Relaxed structures from a DFT study of NO on Te's site in free-standing monolayer 2H-MoTe2

They can include metastable forms and reference structures, such as a clean host or a free molecule. Learned potentials proposed many of the starting structures, and made any amorphous part.

A slab (Mo36NOTe71, charge -1), relaxed in HSE06:
109
Lattice="21.0747 0 0 -10.5374 18.2512 0 0 0 20" pbc="T T F"
Te 0 2.097 8.015
Te -1.774 5.141 8.208
Te 1.774 5.141 8.208
Te 3.492 2.018 8.27
Te 7.002 2.022 8.345
Te 10.537 2.027 8.342
Te 14.073 2.022 8.345
Te 17.583 2.018 8.27
Te 5.267 5.067 8.298
Te 8.779 5.055 8.336
Te 12.296 5.056 8.336
Te 15.808 5.067 8.298
Te -3.517 8.143 8.292
Te 3.517 8.143 8.292
Te 7.021 8.101 8.323
Te 10.537 8.095 8.33
Te 14.054 8.101 8.323
Te 0 8.172 8.262
Te 8.766 11.132 8.344
Te 12.309 11.132 8.344
Te -5.262 11.157 8.317
Te -1.758 11.191 8.311
Te 1.758 11.191 8.311
Te 5.263 11.157 8.317
Te 10.538 14.127 8.303
Te -7.025 14.181 8.308
Te 0 14.224 8.329
Te 7.025 14.181 8.308
Te -5.313 17.245 8.325
Te 5.314 17.245 8.325
Te -1.767 17.251 8.343
Te 1.768 17.251 8.343
Te -3.532 14.22 8.353
Te 3.532 14.22 8.353
Te -8.913 17.245 8.468
Te 8.914 17.245 8.468
Mo -1.653 3.094 9.944
Mo 1.653 3.094 9.944
Mo 0 6.115 10.007
Mo 3.496 0.029 10.115
Mo 10.538 0.009 10.13
Mo 17.579 0.029 10.114
Mo 8.77 3.035 10.126
Mo 12.305 3.035 10.125
Mo 5.205 3.055 10.09
Mo 15.87 3.055 10.09
Mo -3.497 6.099 10.057
Mo 3.498 6.099 10.057
Mo 7.006 6.072 10.106
Mo 10.537 6.073 10.121
Mo 14.069 6.072 10.105
Mo -5.259 9.127 10.101
Mo -1.751 9.145 10.076
Mo 1.751 9.145 10.076
Mo 5.259 9.127 10.101
Mo 8.775 9.096 10.116
Mo 12.3 9.096 10.116
Mo 10.537 12.136 10.118
Mo -6.991 12.166 10.117
Mo -3.516 12.166 10.111
Mo 0 12.189 10.106
Mo 3.516 12.166 10.111
Mo 6.992 12.166 10.117
Mo 8.8 15.05 10.123
Mo 12.275 15.05 10.123
Mo -5.315 15.23 10.125
Mo -1.753 15.225 10.124
Mo 1.754 15.225 10.124
Mo 5.316 15.23 10.124
Mo -3.547 18.239 10.123
Mo 3.548 18.239 10.123
Mo 0 0.454 10.206
N 0 2.315 10.889
Te 3.348 2.079 11.836
Te 17.727 2.079 11.836
Te -1.705 5.05 11.803
Te 1.706 5.05 11.803
Te 0 8.102 11.842
Te -8.866 17.211 11.813
Te 8.866 17.211 11.813
Te 6.962 2.036 11.886
Te 10.537 2.033 11.914
Te 14.113 2.036 11.885
Te 5.221 5.073 11.875
Te 8.764 5.065 11.902
Te 12.311 5.065 11.902
Te 15.854 5.073 11.874
Te -3.489 8.104 11.866
Te 3.489 8.104 11.866
Te 7.005 8.097 11.894
Te 10.537 8.098 11.907
Te 14.07 8.097 11.894
Te -5.254 11.141 11.904
Te 5.254 11.141 11.904
Te 8.764 11.129 11.892
Te 12.311 11.129 11.892
Te -1.751 11.155 11.885
Te 1.751 11.155 11.885
Te 10.537 14.121 11.94
Te -7.024 14.173 11.937
Te -3.531 14.208 11.889
Te 0 14.205 11.908
Te 3.532 14.208 11.889
Te 7.024 14.173 11.937
Te -1.773 17.25 11.909
Te 1.773 17.25 11.909
Te -5.324 17.258 11.918
Te 5.324 17.259 11.918
O 0 1.555 11.985

A slab (Mo36NOTe71, charge -2, net moment 1 μB), relaxed in r2SCAN+rVV10:
109
Lattice="21.2375 0 0 -10.6187 18.3922 0 0 0 20" pbc="T T F"
Te 0.099 2.045 8.006
Te 8.689 17.111 7.975
Te 1.78 5.204 8.227
Te 7.062 2.042 8.324
Te 10.628 2.045 8.338
Te 14.193 2.045 8.326
Te 3.483 2.097 8.295
Te 17.759 2.107 8.319
Te -1.743 5.102 8.291
Te 5.306 5.118 8.302
Te 8.85 5.095 8.327
Te 12.405 5.095 8.338
Te 15.951 5.114 8.324
Te -3.525 8.174 8.316
Te -0.004 8.222 8.283
Te 3.535 8.204 8.284
Te 7.077 8.163 8.312
Te 10.628 8.155 8.324
Te 14.172 8.165 8.318
Te -5.297 11.232 8.315
Te 5.28 11.218 8.296
Te 8.842 11.206 8.283
Te 12.402 11.23 8.316
Te -1.771 11.258 8.303
Te 1.757 11.261 8.302
Te 7 14.216 8.278
Te -7.046 14.28 8.253
Te -3.535 14.314 8.318
Te -0.005 14.321 8.312
Te 3.507 14.304 8.287
Te 10.626 14.29 8.309
Te -8.882 17.359 8.282
Te -5.298 17.367 8.268
Te -1.762 17.381 8.316
Te 1.781 17.379 8.328
Te 5.327 17.375 8.33
Mo 10.167 18.111 9.892
Mo 3.586 0.01 10.048
Mo 1.652 3.227 10.023
Mo 8.746 15.302 10.037
Mo 14.174 0.007 10.119
N 19.595 1.068 10.147
Mo -1.49 3.106 10.101
Mo 5.285 3.089 10.092
Mo 8.842 3.056 10.12
Mo 12.416 3.05 10.128
Mo 15.946 3.084 10.118
Mo -3.511 6.133 10.106
Mo 7.074 6.128 10.106
Mo 10.622 6.116 10.12
Mo 14.178 6.133 10.12
Mo 0.012 6.191 10.071
Mo 3.533 6.18 10.078
Mo -5.299 9.189 10.111
Mo -1.76 9.223 10.1
Mo 1.77 9.22 10.089
Mo 5.295 9.192 10.095
Mo 8.848 9.188 10.101
Mo 12.404 9.183 10.109
Mo 7.063 12.2 10.085
Mo 10.593 12.227 10.08
Mo -7.057 12.277 10.098
Mo -3.531 12.264 10.105
Mo -0.008 12.276 10.102
Mo 3.526 12.273 10.095
Mo -8.771 15.273 10.059
Mo -5.327 15.327 10.088
Mo -1.763 15.341 10.108
Mo 1.772 15.323 10.109
Mo 5.273 15.283 10.087
Mo 7.209 18.327 10.094
Mo -3.548 18.373 10.102
Mo 0.006 18.39 10.121
O 0.147 2.539 11.025
Te -9.003 17.474 11.709
Te 3.397 2.074 11.812
Te 10.615 14.321 11.81
Te 7.03 2.037 11.89
Te 10.621 2.041 11.911
Te 14.208 2.038 11.923
Te 17.783 2.094 11.908
Te -1.694 5.119 11.914
Te 5.278 5.115 11.883
Te 8.836 5.101 11.907
Te 12.404 5.103 11.911
Te 15.966 5.116 11.907
Te 1.759 5.166 11.894
Te -3.514 8.174 11.897
Te 0.007 8.201 11.889
Te 3.528 8.187 11.891
Te 7.071 8.17 11.891
Te 10.621 8.17 11.898
Te 14.171 8.177 11.911
Te -5.303 11.243 11.895
Te 5.289 11.225 11.888
Te 8.846 11.227 11.896
Te -1.769 11.254 11.903
Te 1.763 11.251 11.89
Te 12.388 11.252 11.877
Te 7.042 14.247 11.864
Te -7.074 14.317 11.913
Te -3.553 14.321 11.884
Te -0.005 14.314 11.901
Te 3.526 14.299 11.908
Te -5.348 17.378 11.89
Te -1.781 17.378 11.906
Te 1.784 17.369 11.906
Te 5.36 17.366 11.869
Te 8.777 17.158 12.025

A slab (Mo36NOTe71, charge -2, net moment 1 μB), relaxed in r2SCAN+rVV10:
109
Lattice="21.2375 0 0 -10.6187 18.3922 0 0 0 20" pbc="T T F"
Te 0.096 2.14 7.937
Te 3.549 2.052 8.322
Te 1.78 5.173 8.32
Te 7.083 2.042 8.406
Te 10.618 2.046 8.427
Te 14.151 2.038 8.424
Te 17.673 2.125 8.412
Te -1.787 5.122 8.386
Te 5.314 5.127 8.386
Te 8.852 5.115 8.429
Te 12.39 5.116 8.444
Te 15.923 5.154 8.418
Te -3.534 8.185 8.436
Te -0.007 8.21 8.398
Te 3.535 8.201 8.409
Te 7.077 8.186 8.433
Te 10.622 8.185 8.445
Te 14.164 8.197 8.442
Te -5.296 11.242 8.445
Te 5.294 11.238 8.434
Te -1.766 11.253 8.439
Te 1.767 11.26 8.432
Te -7.06 14.293 8.408
Te -3.532 14.308 8.442
Te 0.007 14.314 8.433
Te 7.045 14.276 8.413
Te 10.634 14.272 8.432
Te -8.888 17.357 8.412
Te -5.294 17.358 8.378
Te -1.757 17.372 8.425
Te 1.788 17.376 8.445
Te 5.342 17.381 8.408
Te 8.838 11.244 8.459
Te 12.404 11.243 8.454
Te 3.548 14.32 8.458
Te 8.909 17.265 8.45
Mo 1.674 3.074 10.008
Mo 3.559 0.017 10.131
Mo 0.013 0.381 10.106
Mo 10.622 0.012 10.224
Mo 17.676 0.004 10.231
Mo -1.579 3.015 10.165
Mo 5.287 3.08 10.161
Mo 8.84 3.064 10.213
Mo 12.384 3.058 10.224
Mo 15.877 3.126 10.2
Mo -3.542 6.147 10.224
Mo 0.007 6.147 10.153
Mo 3.532 6.136 10.17
Mo 7.067 6.131 10.208
Mo 10.614 6.137 10.229
Mo 14.161 6.154 10.227
Mo -5.294 9.204 10.241
Mo -1.761 9.203 10.224
Mo 1.763 9.205 10.21
Mo 5.293 9.194 10.224
Mo 8.843 9.19 10.235
Mo 12.395 9.197 10.241
Mo 10.629 12.245 10.241
Mo -7.048 12.276 10.239
Mo -3.53 12.265 10.236
Mo 0.002 12.276 10.232
Mo 3.537 12.257 10.235
Mo 7.035 12.258 10.24
Mo 8.813 15.167 10.231
Mo -8.81 15.261 10.216
Mo -5.318 15.342 10.212
Mo -1.756 15.335 10.226
Mo 1.763 15.334 10.235
Mo 5.329 15.356 10.239
Mo -3.547 18.388 10.198
Mo 3.577 18.384 10.229
N 19.438 1.068 10.288
O 0.156 2.26 11.03
Te 3.413 2.075 11.881
Te 1.735 5.031 11.911
Te -8.923 17.474 11.889
Te 7.03 2.05 11.978
Te 10.607 2.051 12.016
Te 14.174 2.05 12.013
Te 17.676 2.166 12.027
Te -1.71 5.05 11.974
Te 5.277 5.097 11.975
Te 8.831 5.106 12.007
Te 12.391 5.111 12.014
Te 15.935 5.13 12.019
Te 0.008 8.146 11.994
Te 3.517 8.147 11.996
Te -3.518 8.171 12.027
Te 7.063 8.163 12.014
Te 10.616 8.176 12.028
Te 14.167 8.182 12.032
Te -5.293 11.246 12.035
Te -1.76 11.241 12.024
Te 1.764 11.235 12.019
Te 5.288 11.222 12.034
Te 8.836 11.241 12.021
Te 12.407 11.246 12.028
Te -7.06 14.324 12.038
Te -3.544 14.328 12.009
Te -0.001 14.315 12.03
Te 3.546 14.317 12.016
Te 10.646 14.292 12.028
Te 8.936 17.284 11.979
Te -5.351 17.407 11.983
Te -1.783 17.387 12.007
Te 1.782 17.385 12.016
Te 7.055 14.289 12.063
Te 5.347 17.391 12.061

A slab (Mo36NOTe71, charge -2, net moment 1 μB), relaxed in r2SCAN+rVV10:
109
Lattice="21.2375 0 0 -10.6187 18.3922 0 0 0 20" pbc="T T F"
Te 0.081 2.09 7.941
Te 3.557 2.04 8.338
Te 1.776 5.126 8.337
Te 7.09 2.037 8.405
Te 10.62 2.039 8.426
Te 14.152 2.033 8.43
Te 17.657 2.101 8.394
Te -1.781 5.075 8.369
Te 5.321 5.115 8.383
Te 8.857 5.107 8.426
Te 12.393 5.109 8.439
Te 15.923 5.134 8.412
Te -3.533 8.163 8.436
Te -0.004 8.182 8.394
Te 3.54 8.186 8.405
Te 7.082 8.181 8.426
Te 10.625 8.177 8.437
Te 14.165 8.186 8.438
Te -5.305 11.241 8.444
Te -1.771 11.24 8.437
Te 1.769 11.248 8.428
Te 5.306 11.243 8.425
Te 8.852 11.242 8.439
Te 12.402 11.239 8.438
Te -7.085 14.316 8.435
Te -3.539 14.303 8.437
Te 0 14.304 8.432
Te 3.541 14.312 8.441
Te 7.067 14.303 8.43
Te 10.639 14.287 8.412
Te 8.879 17.304 8.394
Te -8.883 17.377 8.37
Te -5.304 17.362 8.393
Te -1.763 17.365 8.429
Te 1.778 17.368 8.441
Te 5.316 17.374 8.391
Mo 1.666 3.006 10.018
Mo -0.013 0.202 10.142
Mo -1.601 2.955 10.143
Mo -0.013 6.115 10.148
Mo -7.099 18.388 10.147
Mo 7.071 -0.002 10.202
Mo 10.619 0.004 10.223
Mo 5.307 3.075 10.167
Mo 8.846 3.058 10.213
Mo 12.383 3.058 10.222
Mo 15.896 3.109 10.202
Mo 3.547 6.123 10.167
Mo 7.073 6.127 10.202
Mo 10.618 6.133 10.224
Mo 14.164 6.143 10.224
Mo 17.706 6.104 10.212
Mo -5.299 9.194 10.233
Mo -1.754 9.185 10.215
Mo 1.765 9.189 10.202
Mo 5.302 9.196 10.212
Mo 8.851 9.194 10.224
Mo 12.392 9.198 10.232
Mo -7.075 12.271 10.232
Mo -3.536 12.263 10.232
Mo 0.001 12.263 10.225
Mo 3.543 12.259 10.223
Mo 7.07 12.26 10.222
Mo 10.633 12.26 10.223
Mo -5.311 15.345 10.215
Mo -1.767 15.327 10.225
Mo 1.764 15.323 10.229
Mo 8.871 15.275 10.201
Mo 12.37 15.346 10.211
Mo 5.308 15.363 10.225
Mo 3.571 18.372 10.226
Mo 7.042 18.37 10.223
N 19.435 1.003 10.261
O 0.149 2.131 10.967
Te 3.429 2.068 11.891
Te 1.736 5 11.892
Te 7.043 2.047 11.986
Te 10.611 2.044 12.014
Te 14.175 2.042 12.006
Te 17.67 2.118 12.036
Te -1.708 4.999 11.961
Te 5.286 5.095 11.975
Te 8.836 5.104 12.002
Te 12.393 5.107 12.011
Te 15.939 5.117 12.014
Te -3.514 8.146 12.007
Te 0.009 8.121 11.983
Te 3.525 8.14 11.985
Te 7.069 8.165 12.002
Te 10.617 8.173 12.019
Te 14.167 8.177 12.023
Te -5.304 11.242 12.023
Te -1.763 11.225 12.013
Te 1.77 11.223 12.005
Te 5.307 11.232 12.014
Te 8.85 11.244 12.011
Te 12.395 11.245 12.023
Te -7.091 14.34 12.007
Te -3.548 14.317 12.013
Te -0.003 14.303 12.021
Te 3.546 14.307 12.011
Te 7.087 14.319 12.006
Te 10.632 14.309 12.013
Te 8.899 17.307 12.036
Te -5.35 17.404 11.983
Te -1.783 17.378 12.005
Te 1.775 17.374 12.011
Te -8.914 17.478 11.96
Te 5.323 17.378 12.059

A slab (Mo36NOTe71, charge -2, net moment 3 μB), relaxed in r2SCAN+rVV10:
109
Lattice="21.2375 0 0 -10.6187 18.3922 0 0 0 20" pbc="T T F"
Te 0.094 2.134 7.916
Te 3.548 2.053 8.312
Te 1.779 5.165 8.314
Te -6.998 14.265 8.339
Te 6.995 14.261 8.341
Te 7.084 2.043 8.392
Te 14.154 2.043 8.417
Te 10.619 2.053 8.413
Te 17.67 2.122 8.395
Te -1.787 5.115 8.375
Te 5.318 5.131 8.372
Te 8.855 5.123 8.413
Te 12.39 5.124 8.431
Te 15.922 5.152 8.415
Te -3.533 8.177 8.424
Te -0.009 8.202 8.384
Te 3.534 8.195 8.389
Te 7.082 8.192 8.413
Te 10.624 8.203 8.44
Te 14.161 8.201 8.429
Te -5.291 11.233 8.442
Te -1.764 11.243 8.419
Te 1.762 11.25 8.41
Te 5.289 11.231 8.418
Te 8.844 11.267 8.437
Te 12.403 11.265 8.438
Te -3.514 14.301 8.425
Te 0.005 14.305 8.411
Te 3.527 14.313 8.432
Te -5.283 17.349 8.366
Te 8.883 17.268 8.422
Te -8.878 17.35 8.423
Te -1.751 17.371 8.406
Te 1.781 17.378 8.424
Te 5.322 17.375 8.387
Te 10.635 14.347 8.485
Mo 1.665 3.072 10.007
Mo 3.586 0.024 10.122
Mo 0.001 0.434 10.076
Mo 5.287 3.086 10.147
Mo 0.001 6.142 10.143
Mo 10.622 0.014 10.207
Mo 17.655 0.004 10.208
Mo -1.597 3.033 10.156
Mo 8.841 3.073 10.198
Mo 12.384 3.068 10.212
Mo 15.889 3.121 10.196
Mo -3.53 6.14 10.214
Mo 3.534 6.137 10.157
Mo 7.072 6.14 10.193
Mo 10.615 6.144 10.217
Mo 14.157 6.161 10.218
Mo -5.294 9.188 10.23
Mo -1.76 9.199 10.21
Mo 1.764 9.199 10.193
Mo 5.292 9.184 10.204
Mo 8.834 9.213 10.219
Mo 12.406 9.219 10.23
Mo -7.046 12.291 10.226
Mo -3.515 12.26 10.222
Mo 0.002 12.265 10.213
Mo 3.524 12.253 10.212
Mo 7.03 12.273 10.217
Mo 10.63 12.253 10.227
Mo 8.66 15.17 10.212
Mo -8.643 15.253 10.196
Mo -5.302 15.318 10.198
Mo -1.746 15.334 10.209
Mo 1.752 15.332 10.214
Mo 5.312 15.333 10.213
Mo -3.536 18.383 10.181
Mo 3.566 18.382 10.213
N 19.419 1.07 10.266
O 0.143 2.284 11.045
Te 3.421 2.077 11.873
Te 1.736 5.033 11.901
Te 10.65 14.378 11.941
Te 8.918 17.28 11.914
Te -8.914 17.484 11.856
Te 7.032 2.05 11.959
Te 14.17 2.048 11.998
Te 10.605 2.055 11.999
Te 17.678 2.156 12.023
Te -1.708 5.053 11.974
Te 5.282 5.102 11.96
Te 8.832 5.114 11.993
Te 12.387 5.117 12.004
Te 15.935 5.132 12.007
Te 0.01 8.145 11.981
Te 3.518 8.145 11.982
Te -3.514 8.166 12.016
Te 7.066 8.172 12
Te 10.614 8.194 12.006
Te 14.164 8.189 12.026
Te -5.288 11.241 12.013
Te -1.755 11.234 12.013
Te 1.763 11.228 12.003
Te 5.283 11.218 12.005
Te 8.835 11.267 12.005
Te 12.405 11.271 12.021
Te -3.523 14.322 11.996
Te 0.001 14.307 12.013
Te 3.527 14.31 11.994
Te -5.334 17.397 11.968
Te -1.776 17.386 11.992
Te 1.776 17.382 12
Te 5.331 17.377 12.037
Te -7.004 14.306 12.079
Te 6.993 14.263 12.084

A slab (Mo36NOTe71, charge -2, net moment 1 μB), relaxed in r2SCAN+rVV10:
109
Lattice="21.2375 0 0 -10.6187 18.3922 0 0 0 20" pbc="T T F"
Te 0.068 2.086 7.939
Te 7.093 2.037 8.438
Te 3.549 2.053 8.406
Te 17.631 2.127 8.379
Te -1.783 5.089 8.403
Te 1.783 5.115 8.405
Te 5.324 5.117 8.425
Te 15.911 5.141 8.437
Te 0.002 8.18 8.423
Te 3.542 8.19 8.437
Te 10.638 14.272 8.437
Te 8.889 17.27 8.382
Te -8.876 17.368 8.408
Te -5.304 17.369 8.424
Te 5.307 17.368 8.388
Te 10.621 2.042 8.456
Te 14.152 2.044 8.457
Te 8.854 5.104 8.468
Te 12.387 5.109 8.475
Te -3.531 8.176 8.462
Te 7.078 8.18 8.469
Te 10.621 8.175 8.474
Te 14.163 8.188 8.473
Te -5.301 11.243 8.471
Te -1.765 11.243 8.465
Te 1.772 11.245 8.464
Te 5.309 11.242 8.456
Te 8.849 11.238 8.475
Te 12.403 11.236 8.473
Te -7.073 14.31 8.462
Te -3.535 14.307 8.466
Te 0.003 14.306 8.455
Te 3.544 14.31 8.464
Te 7.077 14.298 8.456
Te -1.764 17.369 8.464
Te 1.776 17.37 8.464
Mo 0.038 0.224 10.147
Mo -1.566 2.993 10.145
Mo 1.587 2.963 10.091
Mo 7.069 0.002 10.239
O 19.421 1 10.154
Mo 5.342 3.087 10.213
Mo 15.897 3.119 10.23
Mo -0.028 6.129 10.188
Mo 3.575 6.149 10.213
Mo 7.074 6.127 10.246
Mo 17.689 6.115 10.232
Mo -1.746 9.19 10.245
Mo 1.767 9.186 10.239
Mo -5.304 15.35 10.246
Mo 8.88 15.267 10.231
Mo 12.37 15.32 10.232
Mo 5.316 15.369 10.24
Mo -7.094 18.369 10.188
Mo 3.579 18.375 10.239
Mo 7.03 18.364 10.198
Mo 10.625 0.008 10.253
Mo 8.85 3.048 10.252
Mo 12.383 3.052 10.257
Mo 10.617 6.131 10.263
Mo 14.161 6.144 10.258
Mo -5.296 9.201 10.262
Mo 5.295 9.205 10.252
Mo 8.849 9.194 10.263
Mo 12.392 9.197 10.267
Mo -7.067 12.269 10.263
Mo -3.533 12.264 10.26
Mo 0.003 12.272 10.254
Mo 3.55 12.262 10.253
Mo 7.065 12.263 10.257
Mo 10.631 12.257 10.258
Mo -1.758 15.324 10.254
Mo 1.766 15.324 10.251
N 0.086 2.098 10.934
Te 3.432 2.074 11.928
Te 1.742 5.003 11.929
Te 7.051 2.042 12.035
Te 14.182 2.04 12.031
Te 17.706 2.109 12.035
Te -1.723 5.004 11.983
Te 5.293 5.099 12.025
Te 8.838 5.1 12.042
Te 12.393 5.104 12.047
Te 15.937 5.123 12.046
Te -3.511 8.15 12.034
Te 0.009 8.125 12.025
Te 3.525 8.151 12.035
Te 7.066 8.169 12.042
Te -1.759 11.23 12.043
Te 1.772 11.229 12.035
Te 8.847 11.245 12.047
Te -7.086 14.34 12.036
Te -3.543 14.319 12.042
Te 3.554 14.318 12.033
Te 7.088 14.327 12.033
Te 10.635 14.304 12.048
Te 8.911 17.345 12.032
Te -5.348 17.403 12.026
Te -1.778 17.378 12.035
Te 1.789 17.376 12.033
Te -8.918 17.462 11.98
Te 10.617 2.04 12.054
Te 10.617 8.173 12.057
Te 14.17 8.18 12.056
Te -5.298 11.245 12.055
Te 5.305 11.239 12.054
Te 12.4 11.246 12.055
Te 0.005 14.308 12.052
Te 5.343 17.389 12.061

A slab (Mo36NOTe71, charge -2, net moment 1 μB), relaxed in HSE06:
109
Lattice="21.0747 0 0 -10.5374 18.2512 0 0 0 20" pbc="T T F"
Te 0.102 2.094 7.951
Te 3.535 2.019 8.334
Te 1.757 5.118 8.331
Te 7.024 2.016 8.418
Te 10.522 2.022 8.434
Te 14.015 2.019 8.416
Te 17.509 2.147 8.425
Te -1.787 5.064 8.43
Te 5.265 5.071 8.4
Te 8.773 5.064 8.438
Te 15.772 5.115 8.428
Te -3.515 8.142 8.412
Te -0.01 8.137 8.397
Te 3.5 8.123 8.419
Te 7.015 8.108 8.438
Te 14.05 8.128 8.448
Te 5.25 11.138 8.434
Te 12.308 11.145 8.448
Te -5.256 11.154 8.444
Te -1.75 11.161 8.444
Te 1.754 11.167 8.433
Te 10.559 14.147 8.439
Te -6.985 14.166 8.399
Te -3.497 14.194 8.442
Te 0.008 14.199 8.432
Te 6.982 14.154 8.403
Te 8.845 17.11 8.43
Te -8.793 17.204 8.415
Te -5.251 17.218 8.394
Te -1.743 17.231 8.432
Te 5.301 17.253 8.397
Te 12.279 5.063 8.456
Te 10.533 8.111 8.453
Te 8.765 11.145 8.458
Te 3.521 14.206 8.457
Te 1.774 17.242 8.455
Mo 1.672 3.019 10.018
Mo 3.533 0.005 10.146
Mo 0.091 0.308 10.132
Mo 10.534 0.007 10.226
O 19.319 1.015 10.215
Mo -1.442 2.969 10.168
Mo 5.246 3.041 10.172
Mo 8.762 3.031 10.219
Mo 12.267 3.014 10.23
Mo 15.678 3.101 10.213
Mo 0.014 6.106 10.156
Mo 3.499 6.072 10.173
Mo 7.004 6.072 10.211
Mo 10.518 6.077 10.231
Mo 14.028 6.108 10.229
Mo 17.517 6.155 10.211
Mo -5.25 9.137 10.232
Mo -1.752 9.121 10.216
Mo 1.74 9.131 10.206
Mo 5.248 9.113 10.221
Mo 8.764 9.112 10.232
Mo 12.297 9.127 10.236
Mo 10.549 12.131 10.23
Mo -6.999 12.173 10.23
Mo -3.504 12.169 10.229
Mo 0.008 12.18 10.225
Mo 3.512 12.157 10.227
Mo 6.976 12.154 10.232
Mo 8.727 15.04 10.218
Mo -8.705 15.128 10.205
Mo -5.267 15.209 10.211
Mo -1.739 15.21 10.224
Mo 1.75 15.207 10.229
Mo 5.288 15.243 10.225
Mo -3.515 18.237 10.203
Mo 3.558 18.247 10.224
Mo 7.005 18.242 10.202
N 0.136 2.143 10.938
Te 3.392 2.045 11.897
Te -1.724 5.022 11.93
Te 1.714 4.978 11.911
Te 8.891 17.152 11.949
Te -8.815 17.292 11.909
Te 6.974 2.021 11.981
Te 10.51 2.023 12.018
Te 14.033 2.02 12.031
Te 17.556 2.16 11.968
Te 5.229 5.048 11.973
Te 8.753 5.059 12.005
Te 12.28 5.061 12.007
Te 15.789 5.108 12.009
Te -3.498 8.126 12.031
Te 0.003 8.082 11.99
Te 3.481 8.075 11.985
Te 7.002 8.092 12.006
Te 10.529 8.108 12.014
Te 14.054 8.124 12.018
Te -1.745 11.148 12.005
Te 1.752 11.145 12.007
Te 5.244 11.127 12.021
Te 8.765 11.147 12.006
Te -5.254 11.158 12.019
Te 12.309 11.152 12.018
Te -6.991 14.194 12.035
Te -3.508 14.208 12.002
Te 0.004 14.198 12.02
Te 3.524 14.206 11.998
Te 6.99 14.168 12.049
Te 10.569 14.168 11.997
Te -1.764 17.241 12.003
Te 1.775 17.245 11.999
Te -5.299 17.256 11.979
Te 5.322 17.264 12.037

A slab (Mo36NOTe71, net moment 1 μB), relaxed in HSE06:
109
Lattice="21.0747 0 0 -10.5374 18.2512 0 0 0 20" pbc="T T F"
Te 0 2.065 8.023
Te -1.773 5.115 8.223
Te 1.773 5.115 8.223
Te 3.502 2.019 8.273
Te 7.01 2.02 8.348
Te 10.537 2.025 8.349
Te 14.065 2.02 8.348
Te 17.573 2.019 8.273
Te 5.273 5.063 8.306
Te 8.782 5.054 8.34
Te 12.293 5.054 8.34
Te 15.802 5.063 8.306
Te -3.519 8.129 8.3
Te 3.519 8.129 8.3
Te 7.026 8.099 8.328
Te 10.538 8.093 8.338
Te 14.049 8.099 8.328
Te 0 8.154 8.272
Te 8.776 11.135 8.345
Te 12.299 11.135 8.345
Te -5.267 11.15 8.329
Te -1.758 11.178 8.318
Te 1.759 11.178 8.318
Te 5.267 11.15 8.329
Te -7.01 14.175 8.308
Te 0 14.213 8.336
Te 7.011 14.175 8.308
Te 10.537 14.161 8.327
Te -5.294 17.239 8.333
Te -1.761 17.245 8.345
Te 1.762 17.245 8.345
Te 5.294 17.239 8.333
Te -3.523 14.211 8.353
Te 3.523 14.211 8.353
Te -8.87 17.248 8.447
Te 8.87 17.248 8.447
Mo -1.653 3.059 9.958
Mo 1.653 3.059 9.958
Mo 0 6.095 10.019
Mo 3.507 0.031 10.118
Mo 10.537 0.002 10.135
Mo 17.568 0.031 10.118
Mo 5.214 3.049 10.098
Mo 8.771 3.035 10.132
Mo 12.304 3.035 10.132
Mo 15.861 3.049 10.098
Mo -3.5 6.083 10.066
Mo 3.5 6.083 10.066
Mo 7.014 6.071 10.113
Mo 10.537 6.07 10.129
Mo 14.061 6.071 10.113
Mo -5.264 9.117 10.109
Mo -1.753 9.132 10.084
Mo 1.754 9.132 10.084
Mo 5.265 9.116 10.109
Mo 8.777 9.104 10.124
Mo 12.298 9.104 10.124
Mo 10.537 12.147 10.128
Mo -7.013 12.164 10.125
Mo -3.515 12.164 10.118
Mo 0 12.177 10.112
Mo 3.515 12.164 10.118
Mo 7.013 12.164 10.124
Mo 8.758 15.091 10.133
Mo 12.317 15.091 10.133
Mo -5.306 15.215 10.13
Mo -1.754 15.22 10.13
Mo 1.754 15.22 10.13
Mo 5.306 15.215 10.13
Mo -3.534 18.238 10.129
Mo 3.535 18.238 10.129
Mo 0 0.393 10.197
N 0 2.264 10.896
Te 3.364 2.075 11.85
Te 17.711 2.075 11.85
Te -1.707 5.028 11.811
Te 1.707 5.028 11.811
Te -8.826 17.221 11.831
Te 8.826 17.221 11.831
Te 6.971 2.033 11.896
Te 10.537 2.029 11.92
Te 14.104 2.033 11.896
Te 5.229 5.068 11.883
Te 8.767 5.063 11.912
Te 12.308 5.063 11.912
Te 15.846 5.068 11.883
Te -3.491 8.091 11.875
Te 0 8.088 11.851
Te 3.491 8.091 11.875
Te 7.01 8.094 11.904
Te 10.537 8.096 11.914
Te 14.065 8.094 11.904
Te -5.258 11.135 11.906
Te -1.752 11.144 11.893
Te 1.752 11.144 11.892
Te 5.258 11.135 11.906
Te 8.771 11.131 11.908
Te 12.303 11.131 11.908
Te -3.522 14.2 11.901
Te 0 14.196 11.913
Te 3.522 14.2 11.901
Te 10.537 14.155 11.938
Te -1.767 17.244 11.919
Te 1.767 17.244 11.919
Te -5.305 17.252 11.92
Te 5.306 17.252 11.92
O 0 1.488 11.977
Te -7.006 14.166 11.951
Te 7.007 14.166 11.951
